Relaxed structures from a DFT study of an N vacancy near the interface of pseudomorphic Al0.25Ga0.75N on GaN(0001)

They can include metastable forms and reference structures, such as a clean host or a free molecule. Learned potentials proposed many of the starting structures, and made any amorphous part.

A periodic cell (Al20Ga140N159, charge -3), relaxed in r2SCAN:
319
Lattice="12.7344 0 0 0 11.0283 0 0 0 25.7721" pbc="T T T"
N -0.001 1.824 0.715
N 3.161 1.825 0.663
N 6.367 1.814 0.701
N 9.572 1.829 0.662
N 4.753 4.498 0.703
N 7.977 4.503 0.705
N 1.585 4.587 0.717
N 11.148 4.589 0.717
N -0.001 7.328 0.679
N 3.303 7.302 0.749
N 9.429 7.303 0.75
N 1.597 10.073 0.714
N 11.136 10.074 0.713
N 4.739 10.153 0.681
N 8 10.157 0.679
Ga 6.372 9.07 1.063
Ga 1.597 0.892 1.334
Ga 4.764 0.92 1.333
Ga 7.971 0.922 1.333
Ga 11.135 0.893 1.334
Ga 3.166 3.646 1.344
Ga 6.366 3.637 1.345
Ga 9.566 3.649 1.344
Ga 1.637 6.428 1.343
Ga 11.096 6.43 1.343
Ga -0.001 9.161 1.34
Ga 3.219 9.157 1.34
Ga 9.514 9.157 1.34
Ga 12.733 3.668 1.353
Ga 5.042 6.324 1.391
Ga 7.689 6.329 1.399
N 6.367 9.13 3.171
N 1.591 0.898 3.29
N 4.774 0.9 3.288
N 7.959 0.9 3.288
N 11.142 0.898 3.29
N 3.178 3.648 3.3
N 6.367 3.649 3.304
N 9.555 3.648 3.3
N -0.001 3.659 3.303
N 1.589 6.416 3.295
N 11.144 6.417 3.295
N 0 9.17 3.294
N 3.183 9.169 3.293
N 9.551 9.169 3.293
N 4.763 6.399 3.352
N 7.971 6.399 3.358
Ga -0.001 1.817 3.927
Ga 3.184 1.811 3.933
Ga 6.367 1.813 3.928
Ga 9.549 1.811 3.933
Ga 1.593 4.578 3.933
Ga 4.773 4.564 3.945
Ga 7.96 4.564 3.947
Ga 11.139 4.579 3.933
Ga 0 7.332 3.927
Ga 3.185 7.331 3.927
Ga 6.367 7.333 3.929
Ga 9.549 7.331 3.929
Ga 1.596 10.088 3.924
Ga 4.804 10.067 3.873
Ga 7.929 10.067 3.873
Ga 11.137 10.088 3.924
N -0.001 1.823 5.884
N 3.182 1.819 5.887
N 6.366 1.818 5.885
N 9.55 1.819 5.887
N 1.591 4.58 5.889
N 4.774 4.57 5.901
N 7.957 4.569 5.903
N 11.141 4.58 5.889
N -0.001 7.336 5.885
N 3.178 7.338 5.89
N 6.366 7.341 5.894
N 9.554 7.338 5.892
N 1.591 10.094 5.882
N 4.782 10.088 5.853
N 7.95 10.088 5.853
N 11.141 10.094 5.882
Ga 1.59 0.901 6.52
Ga 4.776 0.892 6.508
Ga 7.956 0.892 6.508
Ga 11.143 0.901 6.52
Ga -0.001 3.661 6.523
Ga 3.181 3.657 6.526
Ga 6.366 3.653 6.531
Ga 9.551 3.657 6.527
Ga 1.591 6.42 6.523
Ga 4.773 6.418 6.515
Ga 7.959 6.418 6.515
Ga 11.141 6.42 6.524
Ga -0.001 9.175 6.517
Ga 3.19 9.178 6.51
Ga 6.366 9.176 6.514
Ga 9.543 9.178 6.51
N 1.59 0.908 8.477
N 4.775 0.905 8.47
N 7.959 0.905 8.47
N 11.143 0.908 8.477
N 0 3.665 8.482
N 3.181 3.664 8.482
N 6.366 3.662 8.488
N 9.552 3.664 8.482
N 1.591 6.422 8.48
N 4.774 6.421 8.476
N 7.959 6.421 8.477
N 11.143 6.422 8.481
N 0 9.18 8.475
N 3.185 9.182 8.474
N 6.367 9.182 8.474
N 9.548 9.182 8.474
Ga -0.001 1.826 9.115
Ga 3.184 1.825 9.11
Ga 6.366 1.821 9.111
Ga 9.549 1.825 9.11
Ga 1.592 4.586 9.116
Ga 4.773 4.586 9.114
Ga 7.96 4.586 9.114
Ga 11.141 4.586 9.117
Ga -0.001 7.343 9.113
Ga 3.184 7.342 9.11
Ga 6.366 7.342 9.107
Ga 9.549 7.342 9.11
Ga 1.591 10.099 9.111
Ga 4.776 10.1 9.113
Ga 7.957 10.1 9.113
Ga 11.142 10.099 9.111
N 3.182 1.833 11.067
N 6.365 1.829 11.072
N 9.548 1.833 11.068
N 12.732 1.831 11.074
N 1.592 4.593 11.075
N 4.77 4.593 11.074
N 7.96 4.593 11.074
N 11.139 4.593 11.076
N 3.181 7.346 11.072
N 6.365 7.349 11.066
N 9.549 7.346 11.072
N 12.732 7.349 11.069
N 1.587 10.106 11.071
N 4.776 10.107 11.073
N 7.955 10.107 11.073
N 11.143 10.106 11.072
Ga 1.592 0.916 11.709
Ga 4.772 0.916 11.71
Ga 7.959 0.916 11.71
Ga 11.139 0.916 11.709
Ga 3.182 3.67 11.71
Ga 6.365 3.672 11.696
Ga 9.549 3.67 11.71
Ga 12.733 3.672 11.701
Ga 1.589 6.431 11.71
Ga 4.775 6.431 11.708
Ga 7.955 6.431 11.708
Ga 11.142 6.431 11.71
Ga 3.182 9.187 11.698
Ga 6.365 9.184 11.708
Ga 9.549 9.187 11.698
Ga 12.733 9.185 11.709
N 6.367 3.679 13.648
N 3.183 9.192 13.649
N 9.551 9.192 13.649
N 1.622 0.939 13.674
N 4.743 0.94 13.675
N 7.99 0.94 13.675
N 11.111 0.939 13.675
N 3.183 3.643 13.674
N 9.551 3.643 13.675
N -0.001 3.678 13.652
N 1.559 6.454 13.675
N 4.806 6.454 13.673
N 7.927 6.454 13.674
N 11.174 6.453 13.675
N -0.001 9.156 13.674
N 6.367 9.156 13.674
Ga -0.001 1.842 14.288
Al 3.181 1.842 14.274
Ga 6.366 1.843 14.286
Al 9.551 1.842 14.275
Ga 1.59 4.598 14.289
Ga 4.775 4.598 14.287
Ga 7.957 4.598 14.287
Ga 11.142 4.598 14.289
Al -0.001 7.355 14.276
Ga 3.183 7.355 14.287
Al 6.366 7.355 14.274
Ga 9.55 7.355 14.287
Ga 1.591 10.112 14.287
Ga 4.773 10.112 14.286
Ga 7.959 10.112 14.286
Ga 11.142 10.112 14.287
N 3.18 1.849 16.169
N 9.551 1.849 16.169
N 6.365 1.886 16.245
N 12.733 1.883 16.249
N 4.805 4.586 16.247
N 7.926 4.586 16.247
N 3.181 7.396 16.246
N 6.365 7.36 16.169
N 9.55 7.396 16.246
N 12.732 7.36 16.172
N 1.62 10.1 16.247
N 4.741 10.1 16.246
N 7.99 10.1 16.247
N 11.111 10.099 16.247
N 1.558 4.586 16.25
N 11.172 4.586 16.25
Ga 1.596 0.931 16.849
Ga 4.767 0.935 16.843
Ga 7.964 0.935 16.843
Ga 11.135 0.931 16.849
Al 6.366 3.688 16.847
Al 12.733 3.685 16.849
Ga 4.779 6.446 16.849
Ga 7.952 6.446 16.849
Al 3.18 9.197 16.842
Ga 6.365 9.192 16.846
Al 9.551 9.197 16.843
Ga 3.182 3.68 16.851
Ga 9.549 3.68 16.852
Ga 1.584 6.446 16.853
Ga 11.147 6.446 16.854
Ga 12.733 9.19 16.851
N 6.366 3.697 18.739
N 12.733 3.69 18.74
N 3.177 9.199 18.731
N 9.555 9.199 18.732
N 1.624 0.951 18.807
N 4.739 0.959 18.798
N 7.993 0.959 18.798
N 11.108 0.951 18.807
N 3.183 3.656 18.81
N 9.549 3.656 18.811
N 1.557 6.467 18.813
N 4.808 6.468 18.805
N 7.924 6.468 18.806
N 11.174 6.467 18.813
N -0.001 9.162 18.81
N 6.366 9.169 18.803
Ga -0.001 1.858 19.414
Al 3.18 1.856 19.409
Ga 6.366 1.863 19.405
Al 9.551 1.856 19.409
Ga 1.584 4.607 19.419
Ga 4.78 4.612 19.421
Ga 7.951 4.612 19.421
Ga 11.148 4.607 19.419
Al -0.001 7.364 19.42
Ga 3.185 7.371 19.419
Al 6.365 7.368 19.408
Ga 9.546 7.371 19.42
Ga 1.596 10.118 19.413
Ga 4.759 10.126 19.394
Ga 7.972 10.126 19.394
Ga 11.136 10.118 19.413
N 3.177 1.862 21.293
N 9.555 1.863 21.292
N 6.365 7.38 21.29
N 12.733 7.364 21.309
N 4.721 10.12 21.339
N 8.01 10.12 21.339
N 6.366 1.9 21.357
N 12.733 1.893 21.37
N 1.555 4.596 21.375
N 4.808 4.606 21.379
N 7.923 4.607 21.38
N 11.176 4.596 21.375
N 3.189 7.403 21.377
N 9.541 7.403 21.378
N 1.621 10.104 21.369
N 11.11 10.103 21.369
Ga 6.365 9.234 21.914
Ga 1.598 0.937 21.976
Ga 4.764 0.948 21.964
Ga 7.967 0.948 21.964
Ga 11.133 0.937 21.976
Ga 3.182 3.69 21.979
Al 6.365 3.697 21.979
Ga 9.549 3.691 21.979
Al 12.733 3.692 21.982
Ga 1.59 6.455 21.993
Ga 4.798 6.469 22.007
Ga 7.931 6.47 22.008
Ga 11.141 6.456 21.993
Al 3.182 9.205 21.976
Al 9.549 9.204 21.976
Ga 12.733 9.195 21.982
N 6.367 9.267 23.824
N 1.625 0.947 23.928
N 11.106 0.947 23.928
N 4.731 0.979 23.909
N 8.002 0.98 23.908
N 3.182 3.659 23.925
N 6.366 3.694 23.86
N 9.549 3.66 23.925
N 12.733 3.687 23.871
N 1.569 6.471 23.949
N 11.163 6.471 23.948
N -0.001 9.155 23.932
N 3.183 9.196 23.861
N 9.549 9.196 23.86
N 4.853 6.498 23.974
N 7.877 6.499 23.975
Ga 12.733 1.848 24.539
Al 3.178 1.858 24.544
Ga 6.366 1.86 24.529
Al 9.554 1.86 24.544
Ga 1.589 4.605 24.544
Ga 4.787 4.612 24.549
Ga 7.944 4.614 24.549
Ga 11.143 4.605 24.544
Ga 1.599 10.107 24.539
Ga 4.76 10.149 24.515
Ga 11.133 10.108 24.54
Ga 7.974 10.15 24.514
Ga 3.215 7.366 24.578
Ga 9.517 7.367 24.579
Al 12.733 7.357 24.558
Al 6.363 7.535 24.599

A periodic cell (Al20Ga140N159, charge -3), relaxed in r2SCAN:
319
Lattice="12.7344 0 0 0 11.0283 0 0 0 25.7721" pbc="T T T"
N 0.015 1.843 0.711
N 3.204 1.785 0.667
N 6.383 1.863 0.717
N 9.559 1.909 0.673
N 4.735 4.527 0.679
N 1.585 4.574 0.702
N 11.147 4.609 0.713
N 7.922 4.742 0.748
N 3.129 7.348 0.678
N 0.012 7.354 0.662
N 9.639 7.395 0.705
N 4.892 10.015 0.747
N 1.631 10.098 0.711
N 11.186 10.143 0.712
N 8.048 10.192 0.708
Ga 4.877 6.477 1.064
Ga 1.609 0.906 1.338
Ga 4.819 0.87 1.337
Ga 7.985 0.967 1.345
Ga 11.139 0.956 1.338
Ga 3.178 3.636 1.331
Ga 6.362 3.723 1.341
Ga 12.729 3.676 1.349
Ga 9.518 3.755 1.344
Ga 1.591 6.421 1.332
Ga 11.17 6.447 1.344
Ga 0.031 9.185 1.333
Ga 3.238 9.163 1.339
Ga 9.598 9.223 1.348
Ga 7.907 6.734 1.39
Ga 6.607 9.024 1.393
N 4.826 6.46 3.171
N 1.605 0.924 3.292
N 4.789 0.927 3.289
N 7.978 0.942 3.3
N 11.152 0.935 3.292
N 0.007 3.683 3.298
N 3.191 3.678 3.284
N 6.38 3.688 3.292
N 9.561 3.694 3.296
N 1.608 6.434 3.285
N 7.99 6.446 3.348
N 11.167 6.446 3.299
N 0.019 9.195 3.289
N 3.204 9.196 3.29
N 9.576 9.208 3.304
N 6.393 9.219 3.352
Ga 0.014 1.844 3.929
Ga 3.201 1.845 3.925
Ga 6.377 1.853 3.925
Ga 9.564 1.859 3.934
Ga 1.605 4.599 3.923
Ga 4.789 4.638 3.872
Ga 7.968 4.613 3.928
Ga 11.152 4.609 3.933
Ga 3.233 7.343 3.873
Ga 0.025 7.359 3.932
Ga 6.379 7.363 3.93
Ga 9.576 7.369 3.945
Ga 1.615 10.109 3.924
Ga 4.795 10.118 3.926
Ga 7.984 10.131 3.946
Ga 11.165 10.123 3.93
N 0.012 1.845 5.884
N 3.195 1.845 5.88
N 6.376 1.847 5.883
N 9.564 1.85 5.888
N 1.601 4.601 5.879
N 4.783 4.611 5.85
N 7.968 4.6 5.89
N 11.153 4.604 5.888
N 0.016 7.36 5.886
N 3.203 7.353 5.851
N 6.374 7.358 5.893
N 9.57 7.366 5.9
N 1.605 10.114 5.88
N 4.783 10.119 5.888
N 7.979 10.123 5.9
N 11.159 10.12 5.886
Ga 1.605 0.924 6.518
Ga 4.785 0.925 6.52
Ga 7.969 0.933 6.525
Ga 11.154 0.928 6.524
Ga 0.011 3.683 6.521
Ga 3.199 3.687 6.505
Ga 6.369 3.689 6.51
Ga 9.559 3.687 6.525
Ga 1.613 6.441 6.507
Ga 4.784 6.438 6.514
Ga 7.969 6.441 6.516
Ga 11.158 6.441 6.526
Ga 0.015 9.198 6.521
Ga 3.197 9.188 6.509
Ga 6.378 9.199 6.515
Ga 9.568 9.202 6.531
N 1.599 0.922 8.474
N 4.782 0.924 8.476
N 7.965 0.927 8.481
N 11.15 0.924 8.479
N 0.007 3.68 8.48
N 3.192 3.681 8.466
N 6.37 3.683 8.473
N 9.558 3.682 8.481
N 1.602 6.438 8.468
N 4.781 6.436 8.473
N 7.967 6.438 8.476
N 11.152 6.437 8.481
N 0.008 9.195 8.477
N 3.191 9.19 8.472
N 6.375 9.196 8.476
N 9.56 9.197 8.488
Ga 0.008 1.84 9.114
Ga 3.19 1.844 9.107
Ga 6.372 1.844 9.113
Ga 9.557 1.843 9.115
Ga 1.602 4.601 9.108
Ga 4.779 4.6 9.112
Ga 7.964 4.601 9.111
Ga 11.148 4.6 9.117
Ga 0.01 7.356 9.11
Ga 3.191 7.354 9.112
Ga 6.373 7.357 9.107
Ga 9.557 7.355 9.115
Ga 1.6 10.113 9.111
Ga 4.782 10.113 9.11
Ga 7.963 10.116 9.115
Ga 11.153 10.115 9.118
N 0 1.836 11.074
N 3.183 1.84 11.065
N 6.367 1.838 11.073
N 9.552 1.84 11.071
N 1.595 4.598 11.07
N 4.772 4.598 11.072
N 7.961 4.598 11.073
N 11.14 4.598 11.075
N 0.001 7.354 11.068
N 3.184 7.35 11.072
N 6.367 7.354 11.066
N 9.551 7.351 11.075
N 1.59 10.112 11.072
N 4.778 10.112 11.071
N 7.957 10.113 11.075
N 11.146 10.113 11.077
Ga 1.594 0.921 11.708
Ga 4.773 0.921 11.707
Ga 7.96 0.921 11.711
Ga 11.141 0.921 11.713
Ga 0.001 3.677 11.698
Ga 3.183 3.675 11.709
Ga 6.367 3.677 11.699
Ga 9.55 3.676 11.711
Ga 1.59 6.435 11.709
Ga 4.777 6.435 11.708
Ga 7.957 6.435 11.709
Ga 11.145 6.436 11.71
Ga 0.001 9.189 11.711
Ga 3.184 9.191 11.697
Ga 6.367 9.189 11.709
Ga 9.551 9.191 11.7
N 12.73 3.674 13.65
N 3.18 9.188 13.649
N 1.619 0.935 13.674
N 4.74 0.935 13.673
N 7.987 0.935 13.676
N 11.107 0.935 13.678
N 3.18 3.637 13.674
N 9.547 3.637 13.676
N 6.364 3.673 13.651
N 1.556 6.449 13.675
N 4.803 6.449 13.674
N 7.923 6.449 13.675
N 11.169 6.449 13.675
N 6.364 9.151 13.675
N 9.547 9.188 13.652
N 12.73 9.152 13.676
Al 3.179 1.834 14.274
Ga 6.363 1.835 14.288
Al 9.545 1.836 14.278
Ga 12.73 1.836 14.288
Ga 1.586 4.591 14.286
Ga 4.772 4.591 14.287
Ga 7.954 4.593 14.288
Ga 11.138 4.592 14.288
Al 6.362 7.35 14.274
Al 12.728 7.35 14.275
Ga 3.179 7.35 14.286
Ga 9.546 7.351 14.289
Ga 1.588 10.106 14.287
Ga 4.771 10.106 14.286
Ga 7.955 10.106 14.289
Ga 11.137 10.106 14.29
N 3.175 1.829 16.169
N 9.54 1.833 16.174
N 6.358 1.867 16.249
N 12.724 1.869 16.249
N 1.548 4.57 16.246
N 4.797 4.57 16.248
N 7.918 4.572 16.248
N 11.162 4.572 16.25
N 6.357 7.347 16.17
N 12.721 7.348 16.171
N 3.172 7.384 16.247
N 9.539 7.384 16.25
N 1.612 10.086 16.247
N 4.735 10.086 16.246
N 7.981 10.086 16.251
N 11.099 10.086 16.252
Ga 1.588 0.917 16.849
Ga 3.171 3.66 16.844
Al 6.359 3.668 16.844
Al 12.722 3.67 16.845
Ga 1.572 6.43 16.843
Ga 4.771 6.431 16.846
Ga 7.942 6.431 16.849
Al 3.174 9.187 16.842
Ga 6.357 9.177 16.849
Ga 12.723 9.178 16.849
Ga 4.76 0.915 16.85
Ga 7.955 0.915 16.855
Ga 11.125 0.918 16.852
Ga 9.539 3.664 16.853
Ga 11.135 6.432 16.851
Al 9.539 9.184 16.852
N 6.36 3.664 18.734
N 12.716 3.667 18.737
N 3.172 9.188 18.732
N 9.534 9.181 18.746
N 1.611 0.929 18.807
N 4.731 0.926 18.81
N 7.98 0.927 18.815
N 11.094 0.932 18.812
N 3.166 3.622 18.801
N 9.534 3.63 18.812
N 1.537 6.442 18.8
N 4.792 6.442 18.804
N 7.909 6.445 18.807
N 11.155 6.445 18.811
N 6.354 9.142 18.808
N 12.72 9.144 18.808
Al 3.171 1.823 19.411
Ga 6.354 1.835 19.417
Al 9.535 1.832 19.418
Ga 12.72 1.837 19.413
Ga 1.57 4.581 19.405
Ga 4.766 4.572 19.395
Ga 7.937 4.588 19.419
Ga 11.131 4.584 19.415
Al 6.351 7.343 19.409
Ga 9.529 7.349 19.423
Al 12.714 7.344 19.409
Ga 3.16 7.354 19.394
Ga 1.584 10.097 19.412
Ga 4.761 10.094 19.419
Ga 7.947 10.094 19.425
Ga 11.122 10.099 19.416
N 3.172 1.813 21.297
N 9.532 1.835 21.305
N 4.789 4.542 21.342
N 6.339 7.337 21.292
N 12.707 7.345 21.293
N 3.145 7.389 21.34
N 6.352 1.864 21.373
N 12.719 1.866 21.37
N 1.539 4.561 21.36
N 7.904 4.578 21.378
N 11.154 4.567 21.371
N 9.518 7.38 21.382
N 1.61 10.079 21.368
N 4.736 10.071 21.378
N 7.967 10.074 21.385
N 11.091 10.084 21.372
Ga 4.736 6.409 21.916
Ga 1.583 0.91 21.977
Ga 4.759 0.902 21.988
Ga 7.949 0.912 21.984
Ga 11.118 0.918 21.981
Ga 3.163 3.646 21.965
Al 6.351 3.665 21.977
Ga 9.525 3.668 21.989
Al 12.714 3.667 21.975
Ga 1.559 6.425 21.963
Ga 7.911 6.437 22.008
Ga 11.124 6.429 21.978
Ga 6.349 9.147 22.01
Al 3.171 9.179 21.975
Al 9.533 9.182 21.985
Ga 12.718 9.173 21.976
N 4.709 6.391 23.826
N 1.613 0.922 23.927
N 4.741 0.907 23.943
N 7.984 0.932 23.93
N 11.091 0.944 23.933
N 3.151 3.594 23.912
N 9.519 3.65 23.942
N 6.357 3.669 23.863
N 12.71 3.667 23.862
N 1.515 6.434 23.909
N 11.149 6.45 23.924
N 12.725 9.143 23.928
N 3.181 9.181 23.861
N 9.545 9.19 23.867
N 7.86 6.473 23.975
N 6.358 9.084 23.978
Al 3.178 1.805 24.548
Ga 6.362 1.839 24.545
Ga 12.726 1.836 24.536
Ga 1.571 4.576 24.527
Ga 4.743 4.556 24.515
Ga 11.128 4.594 24.539
Ga 3.139 7.338 24.513
Al 12.711 7.343 24.543
Ga 1.596 10.091 24.538
Ga 11.132 10.109 24.54
Al 9.534 1.85 24.553
Ga 7.921 4.62 24.578
Al 6.21 7.256 24.604
Ga 9.525 7.361 24.551
Ga 4.785 10.066 24.577
Ga 7.956 10.095 24.554

A periodic cell (Al20Ga140N159, charge -3), relaxed in r2SCAN:
319
Lattice="12.7344 0 0 0 11.0283 0 0 0 25.7721" pbc="T T T"
N 9.528 1.788 0.668
N 12.717 1.843 0.712
N 3.173 1.906 0.673
N 6.349 1.863 0.718
N 7.996 4.53 0.682
N 1.584 4.608 0.715
N 11.147 4.576 0.703
N 4.808 4.738 0.749
N 9.604 7.35 0.68
N 3.094 7.394 0.705
N 12.72 7.354 0.662
N 7.842 10.018 0.749
N 1.548 10.142 0.714
N 11.103 10.099 0.712
N 4.688 10.19 0.709
Ga 7.853 6.484 1.064
Ga 7.914 0.872 1.337
Ga 11.123 0.907 1.339
Ga 1.592 0.954 1.338
Ga 4.748 0.966 1.345
Ga 9.553 3.638 1.331
Ga 0.002 3.676 1.349
Ga 6.369 3.723 1.341
Ga 3.213 3.752 1.344
Ga 1.562 6.447 1.344
Ga 11.142 6.423 1.332
Ga 3.136 9.222 1.348
Ga 9.494 9.164 1.339
Ga 12.702 9.185 1.333
Ga 4.827 6.733 1.387
Ga 6.131 9.021 1.397
N 7.906 6.461 3.173
N 1.58 0.935 3.293
N 4.754 0.942 3.302
N 7.944 0.928 3.291
N 11.126 0.924 3.293
N 3.17 3.693 3.297
N 6.352 3.688 3.294
N 9.541 3.679 3.285
N 12.724 3.683 3.3
N 1.565 6.446 3.3
N 4.742 6.446 3.35
N 11.124 6.435 3.287
N 3.157 9.208 3.307
N 9.528 9.197 3.292
N 12.713 9.195 3.29
N 6.34 9.221 3.359
Ga 9.531 1.846 3.926
Ga 12.718 1.845 3.929
Ga 3.167 1.859 3.934
Ga 6.355 1.853 3.926
Ga 1.58 4.609 3.933
Ga 4.763 4.613 3.928
Ga 7.942 4.639 3.872
Ga 11.126 4.601 3.924
Ga 9.498 7.344 3.873
Ga 3.157 7.369 3.945
Ga 6.352 7.364 3.929
Ga 12.707 7.359 3.933
Ga 1.567 10.122 3.93
Ga 4.748 10.132 3.947
Ga 7.937 10.119 3.928
Ga 11.117 10.11 3.924
N 3.167 1.85 5.89
N 6.355 1.847 5.885
N 9.537 1.846 5.882
N 12.719 1.845 5.886
N 1.578 4.604 5.89
N 4.763 4.6 5.892
N 7.947 4.612 5.853
N 11.13 4.601 5.881
N 3.161 7.366 5.901
N 6.357 7.358 5.895
N 9.528 7.354 5.853
N 12.716 7.361 5.888
N 1.571 10.12 5.888
N 4.752 10.124 5.904
N 7.949 10.12 5.891
N 11.126 10.115 5.882
Ga 1.577 0.928 6.523
Ga 4.762 0.933 6.525
Ga 7.946 0.926 6.52
Ga 11.126 0.924 6.518
Ga 3.172 3.687 6.525
Ga 6.362 3.689 6.509
Ga 9.532 3.688 6.505
Ga 12.72 3.684 6.521
Ga 1.573 6.442 6.526
Ga 4.762 6.441 6.516
Ga 7.947 6.439 6.514
Ga 11.118 6.442 6.507
Ga 3.163 9.203 6.532
Ga 6.353 9.199 6.514
Ga 9.534 9.188 6.509
Ga 12.716 9.199 6.521
N 1.583 0.924 8.48
N 4.767 0.928 8.482
N 7.95 0.924 8.478
N 11.133 0.923 8.476
N 3.175 3.682 8.482
N 6.362 3.683 8.475
N 9.54 3.682 8.467
N 12.725 3.681 8.481
N 1.58 6.438 8.482
N 4.765 6.439 8.477
N 7.952 6.437 8.474
N 11.131 6.438 8.469
N 3.172 9.197 8.489
N 6.357 9.196 8.476
N 9.542 9.191 8.474
N 12.725 9.196 8.478
Ga 3.175 1.844 9.115
Ga 6.361 1.845 9.113
Ga 9.542 1.845 9.107
Ga 12.724 1.841 9.114
Ga 1.584 4.6 9.116
Ga 4.769 4.601 9.111
Ga 7.953 4.601 9.111
Ga 11.13 4.601 9.108
Ga 3.175 7.355 9.115
Ga 6.359 7.357 9.107
Ga 9.541 7.354 9.112
Ga 12.722 7.356 9.11
Ga 1.579 10.116 9.118
Ga 4.769 10.116 9.114
Ga 7.95 10.113 9.109
Ga 11.132 10.113 9.111
N 3.178 1.84 11.071
N 6.363 1.838 11.073
N 9.546 1.841 11.065
N 12.729 1.837 11.074
N 1.589 4.598 11.075
N 4.769 4.598 11.072
N 7.957 4.598 11.072
N 11.135 4.598 11.07
N 3.179 7.351 11.075
N 6.363 7.354 11.066
N 9.546 7.351 11.072
N 12.729 7.354 11.068
N 1.583 10.113 11.077
N 4.773 10.113 11.075
N 7.952 10.112 11.071
N 11.139 10.112 11.072
Ga 1.589 0.922 11.712
Ga 4.77 0.922 11.71
Ga 7.957 0.921 11.707
Ga 11.136 0.921 11.708
Ga 3.18 3.676 11.71
Ga 6.364 3.678 11.698
Ga 9.547 3.676 11.708
Ga 12.73 3.678 11.697
Ga 1.586 6.436 11.71
Ga 4.774 6.436 11.708
Ga 7.953 6.436 11.708
Ga 11.14 6.435 11.709
Ga 3.18 9.192 11.699
Ga 6.364 9.189 11.708
Ga 9.546 9.191 11.697
Ga 12.729 9.19 11.71
N 0.003 3.674 13.649
N 6.369 3.674 13.65
N 9.553 9.188 13.648
N 1.626 0.935 13.677
N 4.746 0.935 13.675
N 7.992 0.935 13.672
N 11.113 0.935 13.673
N 3.186 3.638 13.675
N 9.553 3.637 13.673
N 1.563 6.449 13.675
N 4.809 6.449 13.674
N 7.929 6.449 13.674
N 11.177 6.449 13.674
N 0.003 9.152 13.675
N 3.186 9.189 13.651
N 6.369 9.152 13.673
Ga 0.002 1.836 14.287
Al 3.186 1.836 14.277
Ga 6.369 1.836 14.287
Al 9.552 1.834 14.273
Ga 1.594 4.593 14.288
Ga 4.778 4.593 14.287
Ga 7.961 4.592 14.286
Ga 11.146 4.592 14.285
Al 0.003 7.35 14.274
Ga 3.187 7.351 14.288
Al 6.369 7.35 14.274
Ga 9.553 7.351 14.286
Ga 1.596 10.107 14.29
Ga 4.777 10.107 14.289
Ga 7.961 10.107 14.285
Ga 11.144 10.107 14.286
N 3.191 1.833 16.173
N 9.556 1.83 16.168
N 0.007 1.869 16.247
N 6.372 1.867 16.247
N 1.568 4.572 16.248
N 4.812 4.572 16.246
N 7.933 4.57 16.246
N 11.182 4.57 16.244
N 0.009 7.348 16.169
N 6.373 7.347 16.169
N 3.191 7.385 16.248
N 9.558 7.384 16.246
N 4.75 10.086 16.249
N 7.995 10.086 16.245
N 11.118 10.086 16.246
N 1.631 10.086 16.25
Ga 7.971 0.916 16.85
Ga 11.143 0.917 16.849
Al 0.009 3.67 16.845
Al 6.372 3.669 16.843
Ga 9.559 3.66 16.844
Ga 4.789 6.431 16.849
Ga 7.96 6.431 16.846
Ga 11.159 6.431 16.843
Ga 0.007 9.178 16.849
Ga 6.373 9.178 16.849
Al 9.557 9.187 16.842
Ga 1.606 0.918 16.852
Ga 4.775 0.916 16.854
Ga 3.192 3.664 16.852
Ga 1.595 6.432 16.851
Al 3.192 9.185 16.851
N 0.015 3.667 18.735
N 6.372 3.664 18.732
N 3.197 9.182 18.744
N 9.559 9.189 18.731
N 1.638 0.932 18.81
N 4.752 0.927 18.814
N 8.001 0.927 18.808
N 11.121 0.93 18.806
N 3.198 3.63 18.81
N 9.566 3.622 18.799
N 1.576 6.445 18.809
N 4.822 6.445 18.805
N 7.94 6.442 18.803
N 11.195 6.443 18.798
N 0.012 9.145 18.806
N 6.378 9.142 18.806
Ga 0.011 1.837 19.414
Al 3.196 1.832 19.418
Ga 6.378 1.835 19.417
Al 9.56 1.824 19.411
Ga 1.6 4.583 19.415
Ga 4.794 4.588 19.419
Ga 7.965 4.572 19.395
Ga 11.161 4.581 19.405
Al 0.017 7.345 19.409
Al 6.38 7.343 19.409
Ga 3.202 7.35 19.423
Ga 9.572 7.355 19.394
Ga 1.61 10.099 19.416
Ga 4.785 10.095 19.425
Ga 7.971 10.094 19.419
Ga 11.147 10.097 19.412
N 3.199 1.835 21.304
N 9.559 1.814 21.296
N 7.942 4.541 21.34
N 0.024 7.345 21.292
N 6.391 7.337 21.29
N 9.586 7.389 21.339
N 0.012 1.867 21.369
N 6.379 1.863 21.372
N 1.577 4.567 21.37
N 4.826 4.577 21.376
N 11.191 4.562 21.359
N 3.212 7.38 21.38
N 1.639 10.084 21.372
N 4.764 10.074 21.384
N 7.995 10.071 21.377
N 11.121 10.079 21.367
Ga 7.995 6.409 21.916
Ga 1.613 0.919 21.982
Ga 4.782 0.912 21.985
Ga 7.972 0.902 21.989
Ga 11.148 0.91 21.978
Ga 9.567 3.646 21.966
Al 0.017 3.667 21.975
Ga 3.206 3.668 21.99
Al 6.38 3.665 21.978
Ga 1.607 6.429 21.979
Ga 4.819 6.437 22.008
Ga 11.172 6.425 21.963
Ga 6.381 9.147 22.011
Ga 0.012 9.173 21.977
Al 3.198 9.182 21.985
Al 9.56 9.179 21.975
N 8.023 6.391 23.826
N 1.641 0.943 23.933
N 4.748 0.931 23.931
N 7.991 0.908 23.943
N 11.118 0.923 23.928
N 3.212 3.649 23.942
N 9.58 3.595 23.913
N 0.021 3.667 23.862
N 6.375 3.669 23.863
N 1.582 6.45 23.924
N 11.217 6.434 23.908
N 0.007 9.143 23.928
N 3.187 9.19 23.867
N 9.551 9.181 23.86
N 4.87 6.472 23.973
N 6.374 9.084 23.978
Ga 0.005 1.837 24.537
Ga 6.37 1.839 24.546
Al 9.553 1.806 24.549
Ga 1.604 4.594 24.54
Ga 7.988 4.557 24.517
Ga 11.16 4.577 24.528
Al 0.021 7.344 24.544
Ga 9.592 7.339 24.514
Ga 1.6 10.108 24.541
Ga 11.136 10.091 24.539
Al 3.198 1.85 24.554
Ga 4.81 4.62 24.579
Al 6.521 7.255 24.606
Ga 3.207 7.36 24.551
Ga 4.777 10.095 24.555
Ga 7.947 10.067 24.578
